Relaxed point defects in Mo (Im-3m)

Each is one defect in a periodic cell, named by the atoms that it adds and removes. Nearby atoms may have rearranged, and its site needn't be the most stable one. Unless it was free, the lattice is the bulk crystal's, which may come from another functional.

One Mo vacancy (Mo53), relaxed in r2SCAN:
53
Lattice="0 0 -9.4528 0 9.4528 0 9.4528 0 0" pbc="T T T"
Mo 1.567 1.567 -7.886
Mo 4.726 1.577 -7.876
Mo 7.886 1.567 -7.886
Mo 1.577 4.726 -7.876
Mo 4.726 4.726 -7.885
Mo 7.876 4.726 -7.876
Mo 1.567 7.886 -7.886
Mo 4.726 7.876 -7.876
Mo 7.886 7.886 -7.886
Mo 0 0 -6.33
Mo 3.146 0 -6.306
Mo 6.306 0 -6.306
Mo 0 3.146 -6.306
Mo 3.147 3.147 -6.305
Mo 6.305 3.147 -6.305
Mo 0 6.306 -6.306
Mo 3.147 6.305 -6.305
Mo 6.305 6.305 -6.305
Mo 1.577 1.577 -4.726
Mo 4.726 1.568 -4.726
Mo 7.876 1.577 -4.726
Mo 1.568 4.726 -4.726
Mo 4.726 4.726 -4.726
Mo 7.885 4.726 -4.726
Mo 1.577 7.876 -4.726
Mo 4.726 7.885 -4.726
Mo 7.876 7.876 -4.726
Mo 0 0 -3.123
Mo 3.146 0 -3.146
Mo 6.306 0 -3.146
Mo 0 3.146 -3.146
Mo 3.147 3.147 -3.147
Mo 6.305 3.147 -3.147
Mo 0 6.306 -3.146
Mo 3.147 6.305 -3.147
Mo 6.305 6.305 -3.147
Mo 1.567 1.567 -1.567
Mo 4.726 1.577 -1.577
Mo 7.886 1.567 -1.567
Mo 1.577 4.726 -1.577
Mo 4.726 4.726 -1.568
Mo 7.876 4.726 -1.577
Mo 1.567 7.886 -1.567
Mo 4.726 7.876 -1.577
Mo 7.886 7.886 -1.567
Mo 3.123 0 0
Mo 6.33 0 0
Mo 0 3.123 0
Mo 3.146 3.146 0
Mo 6.306 3.146 0
Mo 0 6.33 0
Mo 3.146 6.306 0
Mo 6.306 6.306 0
